Relaxed structures from a DFT study of Mg on Al's site at the intrinsic stacking fault on (111) in AlP (F-43m)

They can include metastable forms, forms that only their symmetry keeps from distorting, and reference structures, such as a clean host or a free molecule. Many lattices were held, and may come from another functional. Learned potentials proposed many of the starting structures, and made any amorphous part.

A periodic cell with the fault and a point defect at one site (95 Al, 1 Mg and 96 P atoms, charge -1), relaxed in r2SCAN:
192
Lattice="11.6084 -6.7021 0 0 13.4042 0 0 0 25.2968" pbc="T T T"
P 5.805 -3.351 2.358
P 9.679 -3.352 2.357
P 3.865 -0.003 2.356
P 7.739 0 2.361
P 1.93 3.35 2.356
P 5.804 3.352 2.357
P 9.673 3.357 2.355
P 0.001 6.703 2.357
P 3.87 6.703 2.362
P 7.743 6.699 2.356
P 1.936 10.06 2.356
P 0 0 2.476
Al 7.745 -4.47 3.136
Al 5.799 -1.114 3.14
Al 9.675 -1.121 3.14
Al 3.865 2.232 3.135
Al 7.744 2.238 3.139
Al 1.935 5.581 3.139
Al 5.809 5.588 3.14
Al 0 8.943 3.135
Al 3.865 8.941 3.14
Al 1.924 -1.11 3.169
Al 0 2.222 3.169
Al 9.684 5.592 3.169
P 7.741 -4.468 5.515
P 1.95 -1.124 5.544
P 5.806 -1.118 5.518
P 9.675 -1.113 5.518
P 3.868 2.234 5.514
P 7.736 2.235 5.517
P 0 2.253 5.544
P 1.934 5.589 5.517
P 5.803 5.584 5.518
P 9.658 5.578 5.544
P 0 8.94 5.514
P 3.872 8.937 5.518
Al 9.676 -5.585 6.305
Al 3.878 -2.238 6.317
Al 7.741 -2.234 6.3
Al 1.933 1.118 6.305
Al 5.802 1.117 6.299
Al 9.674 1.121 6.299
Al 0 4.48 6.316
Al 3.867 4.468 6.299
Al 7.73 4.464 6.316
Al 1.935 7.823 6.299
Al 5.806 7.819 6.3
Al 0 11.174 6.305
P 9.672 -5.583 8.68
P 3.875 -2.236 8.687
P 7.74 -2.233 8.675
P 1.935 1.119 8.679
P 5.803 1.118 8.674
P 9.673 1.12 8.674
P 0 4.476 8.687
P 3.868 4.469 8.674
P 7.733 4.466 8.687
P 1.935 7.822 8.674
P 5.805 7.82 8.675
P 0 11.171 8.679
Al 5.809 -3.352 9.474
Al 9.674 -3.349 9.47
Al 0 0.002 9.47
Al 3.87 0.001 9.47
Al 7.739 0.002 9.467
Al 5.799 3.35 9.473
Al 1.935 3.354 9.47
Al 9.673 3.352 9.47
Al 0 6.709 9.473
Al 3.869 6.704 9.467
Al 7.738 6.703 9.471
Al 1.935 10.054 9.47
P 9.672 -3.35 11.848
P 0 0.001 11.848
P 3.869 0.002 11.847
P 7.739 0.001 11.845
P 1.935 3.352 11.847
P 5.802 3.351 11.85
P 9.674 3.352 11.847
P 0 6.705 11.85
P 3.869 6.703 11.845
P 7.738 6.704 11.848
P 1.934 10.054 11.847
P 5.806 -3.351 11.85
Al 9.674 -5.584 12.643
Al 3.868 -2.232 12.638
Al 7.739 -2.232 12.643
Al 1.934 1.118 12.642
Al 5.804 1.117 12.643
Al 9.672 1.118 12.643
Al 0 4.469 12.638
Al 3.869 4.47 12.643
Al 7.739 4.469 12.638
Al 1.935 7.821 12.643
Al 5.803 7.819 12.643
Al -0.001 11.172 12.642
P 9.674 -5.585 15.018
P 3.867 -2.232 15.012
P 7.739 -2.232 15.018
P 1.934 1.118 15.017
P 5.805 1.117 15.017
P 9.673 1.117 15.017
P 0 4.466 15.011
P 3.869 4.47 15.017
P 7.741 4.47 15.012
P 1.935 7.819 15.017
P 5.803 7.82 15.018
P 0 11.172 15.017
Al 9.674 -3.35 15.808
Al 5.8 -3.348 15.803
Al 0 0.001 15.812
Al 3.869 0.001 15.808
Al 7.739 0.001 15.812
Al 1.934 3.352 15.808
Al 5.808 3.354 15.803
Al 9.673 3.352 15.808
Al 0 6.699 15.803
Al 3.869 6.703 15.812
Al 7.739 6.702 15.808
Al 1.935 10.054 15.807
P 9.673 -3.353 18.172
P 5.795 -3.346 18.166
P 0 0 18.177
P 3.868 0.001 18.172
P 7.739 0 18.178
P 1.935 3.35 18.172
P 5.813 3.356 18.166
P 9.675 3.352 18.172
P 0 6.692 18.165
P 3.869 6.702 18.178
P 7.74 6.703 18.172
P 1.933 10.054 18.171
Al 7.729 -4.462 18.956
Al 1.934 -1.117 18.977
Al 5.801 -1.114 18.971
Al 9.673 -1.121 18.971
Al 0 2.234 18.977
Al 3.879 2.24 18.955
Al 7.743 2.236 18.971
Al 1.935 5.581 18.971
Al 5.807 5.587 18.971
Al 9.674 5.586 18.977
Al 0 8.925 18.955
Al 3.865 8.938 18.971
P 7.723 -4.459 21.311
P 1.928 -1.114 21.338
P 5.799 -1.114 21.336
P 9.673 -1.124 21.336
P 0 2.227 21.338
P 3.885 2.242 21.31
P 7.746 2.236 21.336
P 1.936 5.578 21.336
P 5.81 5.589 21.336
P 9.679 5.588 21.338
P 0 8.918 21.309
P 3.863 8.939 21.336
Al 9.651 -5.572 22.132
Al 3.86 -2.229 22.134
Al 7.732 -2.234 22.128
Al 1.958 1.13 22.132
Al 5.808 1.123 22.128
Al 9.678 1.111 22.127
Al 0.001 4.458 22.134
Al 3.877 4.467 22.128
Al 7.748 4.472 22.134
Al 1.931 7.813 22.128
Al 5.801 7.825 22.128
Al 0 11.143 22.133
P 9.587 -5.535 24.459
P 3.861 -2.229 24.501
P 7.722 -2.218 24.496
P 5.825 1.124 24.496
P 9.669 1.095 24.495
P 2.022 1.168 24.459
P -0.001 4.457 24.501
P 3.886 4.483 24.496
P 7.748 4.474 24.501
P 1.939 7.798 24.496
P 5.782 7.826 24.496
P 0 11.07 24.459
Al 9.65 -3.356 25.27
Al 5.795 -3.346 25.279
Mg 0.002 0 25.289
Al 3.878 0.022 25.27
Al 7.739 0 25.282
Al 1.957 3.348 25.27
Al 9.689 3.333 25.269
Al 5.814 3.357 25.278
Al 0 6.691 25.278
Al 3.869 6.702 25.282
Al 7.731 6.725 25.27
Al 1.92 10.036 25.269
